Relaxed structures from a DFT study of one Na atom on free-standing monolayer 1H-MoTe2 with one Mo vacancy

They can include metastable forms and reference structures, such as a clean host or a free molecule. Learned potentials proposed many of the starting structures, and made any amorphous part.

A slab (Mo20NaTe42, net moment 3 μB), relaxed in r2SCAN+rVV10:
63
Lattice="15.928 3.0653 0 -10.6187 12.2614 0 0 0 18" pbc="T T F"
Te -1.769 5.143 6.115
Te 1.767 5.15 6.118
Te -7.046 8.156 6.117
Te -5.283 11.221 6.115
Te 1.738 11.226 6.116
Te -0.036 14.284 6.117
Te 3.522 2.041 6.167
Te 7.06 2.039 6.153
Te 5.3 5.116 6.158
Te 8.845 5.099 6.158
Te 12.398 5.098 6.167
Te -3.543 8.178 6.156
Te -0.004 8.172 6.155
Te 3.543 8.193 6.153
Te 7.087 8.178 6.158
Te 10.63 8.161 6.153
Te -1.767 11.24 6.155
Te 5.312 11.256 6.166
Te -0.002 2.044 6.261
Te -8.849 11.24 6.261
Te 3.538 14.306 6.261
Mo 8.837 3.041 7.95
Mo -3.529 6.135 7.949
Mo -0.003 6.119 7.95
Mo 7.077 6.131 7.95
Mo 3.523 6.153 7.95
Mo -5.322 9.204 7.95
Mo -1.771 9.197 7.947
Mo 1.758 9.205 7.949
Mo 8.874 9.2 7.95
Mo -3.544 12.249 7.949
Mo 0.01 12.268 7.95
Mo 12.263 3.043 7.955
Mo 5.299 3.071 7.953
Mo -1.818 3.18 7.955
Mo 1.81 3.184 7.955
Mo 10.616 6.122 7.953
Mo 5.316 9.202 7.952
Mo -6.959 12.246 7.955
Mo 3.465 12.166 7.955
Mo 7.158 12.166 7.955
Te -0.002 2.069 9.635
Te -8.829 11.228 9.634
Te 3.517 14.293 9.635
Te 3.529 2.044 9.74
Te 7.063 2.038 9.745
Te 5.3 5.12 9.742
Te 8.842 5.098 9.741
Te 12.392 5.102 9.739
Te -3.541 8.179 9.739
Te -0.005 8.173 9.74
Te 3.54 8.191 9.745
Te 7.09 8.176 9.741
Te 10.63 8.165 9.746
Te -1.768 11.238 9.74
Te 5.312 11.248 9.74
Te -1.773 5.153 9.784
Te 1.77 5.16 9.783
Te -7.038 8.148 9.783
Te -5.273 11.22 9.784
Te 1.731 11.218 9.783
Te -0.046 14.282 9.784
Na -0.001 0.001 11.885

A slab (Mo20NaTe42, net moment 3 μB), relaxed in r2SCAN+rVV10:
63
Lattice="15.928 3.0653 0 -10.6187 12.2614 0 0 0 18" pbc="T T F"
Te 3.519 2.044 6.132
Te 7.058 2.038 6.119
Te -1.764 5.136 6.087
Te 1.762 5.142 6.09
Te 5.297 5.116 6.125
Te 8.844 5.097 6.122
Te 12.401 5.102 6.133
Te -7.033 8.15 6.073
Te -3.536 8.177 6.123
Te -0.003 8.169 6.125
Te 3.54 8.187 6.119
Te 7.089 8.174 6.123
Te 10.633 8.162 6.121
Te -5.286 11.222 6.082
Te -1.773 11.24 6.12
Te 1.726 11.221 6.072
Te 5.312 11.256 6.139
Te -0.038 14.286 6.084
Te -0.002 2.023 6.246
Te -8.842 11.236 6.202
Te 3.529 14.302 6.201
Mo 8.835 3.042 7.916
Mo 12.266 3.047 7.917
Mo 5.299 3.07 7.918
Mo -1.81 3.17 7.927
Mo 1.803 3.172 7.927
Mo -3.524 6.134 7.916
Mo -0.002 6.118 7.92
Mo 3.518 6.15 7.919
Mo 7.079 6.129 7.916
Mo 10.614 6.121 7.917
Mo -5.319 9.2 7.914
Mo -1.768 9.199 7.915
Mo 1.761 9.208 7.915
Mo 5.315 9.186 7.918
Mo 8.871 9.202 7.914
Mo -6.965 12.25 7.917
Mo -3.547 12.249 7.916
Mo 3.438 12.18 7.904
Mo 7.184 12.18 7.904
Mo 0.006 12.264 7.914
Te -0.003 2.063 9.637
Te -8.86 11.259 9.578
Te 3.548 14.326 9.577
Te 3.53 2.046 9.708
Te 7.061 2.038 9.712
Te 5.3 5.117 9.708
Te 8.843 5.096 9.709
Te 12.389 5.105 9.706
Te -7.037 8.155 9.746
Te -3.538 8.179 9.706
Te -0.003 8.175 9.708
Te 3.536 8.186 9.713
Te 7.093 8.171 9.707
Te 10.63 8.165 9.709
Te -5.28 11.219 9.747
Te -1.772 11.24 9.707
Te 1.73 11.226 9.747
Te 5.312 11.258 9.664
Te -0.042 14.282 9.744
Te -1.77 5.146 9.754
Te 1.765 5.151 9.753
Na 5.305 13.501 11.928

A slab (Mo20NaTe42, net moment 1 μB), relaxed in r2SCAN+rVV10:
63
Lattice="15.928 3.0653 0 -10.6187 12.2614 0 0 0 18" pbc="T T F"
Te 7.054 2.037 6.135
Te -1.753 5.135 6.063
Te 1.755 5.137 6.069
Te 5.285 5.118 6.144
Te 8.824 5.106 6.142
Te -7.038 8.169 6.117
Te -3.526 8.163 6.143
Te 3.548 8.19 6.142
Te 7.085 8.191 6.144
Te 10.639 8.169 6.137
Te -5.235 11.215 6.094
Te -1.757 11.229 6.139
Te 1.74 11.238 6.113
Te 5.314 11.295 6.149
Te -0.088 14.28 6.088
Te 3.536 2.019 6.161
Te 12.37 5.085 6.164
Te 0.007 8.156 6.153
Te -8.744 11.258 6.19
Te 3.43 14.333 6.189
Te -0.012 1.82 6.486
Mo 8.816 3.044 7.938
Mo 12.191 3.006 7.94
Mo 5.306 3.074 7.937
Mo -1.861 3.237 7.939
Mo 1.845 3.231 7.941
Mo -3.497 6.114 7.934
Mo 0.002 6.075 7.935
Mo 3.495 6.135 7.936
Mo 7.059 6.14 7.935
Mo 10.589 6.134 7.935
Mo -5.291 9.209 7.937
Mo -1.764 9.189 7.935
Mo 1.772 9.204 7.933
Mo 5.316 9.219 7.935
Mo 8.882 9.204 7.933
Mo -6.9 12.208 7.944
Mo -3.522 12.247 7.939
Mo 3.466 12.236 7.924
Mo 7.157 12.233 7.926
Mo -0.007 12.277 7.936
Te -0.013 1.866 9.418
Te 3.543 2.028 9.716
Te 7.055 2.039 9.739
Te 5.286 5.121 9.725
Te 8.823 5.108 9.728
Te 12.362 5.092 9.709
Te -7.041 8.168 9.745
Te -3.524 8.161 9.726
Te 0.008 8.157 9.715
Te 3.545 8.188 9.725
Te 7.089 8.189 9.722
Te 10.638 8.172 9.729
Te -1.755 11.226 9.734
Te 1.745 11.238 9.747
Te -8.752 11.263 9.68
Te 5.313 11.291 9.689
Te 3.454 14.346 9.656
Te -1.755 5.142 9.808
Te 1.755 5.144 9.804
Te -5.225 11.21 9.785
Te -0.094 14.277 9.788
Na 5.299 13.509 11.937

A slab (Mo20NaTe42, net moment 3 μB), relaxed in r2SCAN+rVV10:
63
Lattice="15.928 3.0653 0 -10.6187 12.2614 0 0 0 18" pbc="T T F"
Te 3.51 2.034 7.235
Te 7.051 2.043 7.202
Te 0 2.24 7.17
Te 5.303 5.117 7.205
Te 8.843 5.102 7.206
Te 12.41 5.091 7.236
Te -1.768 5.178 7.161
Te 1.777 5.191 7.164
Te -7.014 8.127 7.163
Te -3.53 8.168 7.203
Te -0.001 8.188 7.202
Te 3.55 8.199 7.201
Te 7.086 8.175 7.206
Te 10.631 8.153 7.2
Te -8.68 11.14 7.17
Te -5.253 11.203 7.161
Te -1.783 11.234 7.202
Te 1.707 11.21 7.162
Te 5.313 11.27 7.235
Te 3.366 14.209 7.169
Te -0.077 14.272 7.163
Mo 8.823 3.048 9
Mo 12.243 3.002 9
Mo 5.297 3.074 9
Na 15.925 3.065 9
Mo -1.789 3.211 9
Mo 1.785 3.22 9
Mo -3.531 6.131 9
Mo 0.001 6.147 9
Mo 7.077 6.131 9
Mo 10.615 6.12 9
Mo 3.535 6.162 9
Mo -5.299 9.187 9
Mo -1.771 9.197 9
Mo 1.762 9.205 9
Mo 5.318 9.203 9
Mo 8.876 9.185 9
Mo -6.946 12.206 9
Mo 3.423 12.174 9
Mo 7.202 12.169 9
Mo -3.546 12.252 9
Mo -0.017 12.258 9
Te 3.51 2.034 10.765
Te 7.051 2.043 10.799
Te 0 2.241 10.83
Te 5.303 5.117 10.795
Te 8.843 5.103 10.794
Te 12.41 5.091 10.764
Te -1.768 5.178 10.839
Te 1.777 5.191 10.836
Te -7.015 8.127 10.837
Te -3.53 8.168 10.798
Te -0.001 8.188 10.798
Te 3.55 8.198 10.799
Te 7.086 8.175 10.793
Te 10.631 8.153 10.799
Te -8.68 11.14 10.83
Te -5.253 11.203 10.839
Te -1.783 11.234 10.798
Te 1.708 11.21 10.838
Te 5.313 11.27 10.765
Te 3.365 14.209 10.831
Te -0.077 14.272 10.837
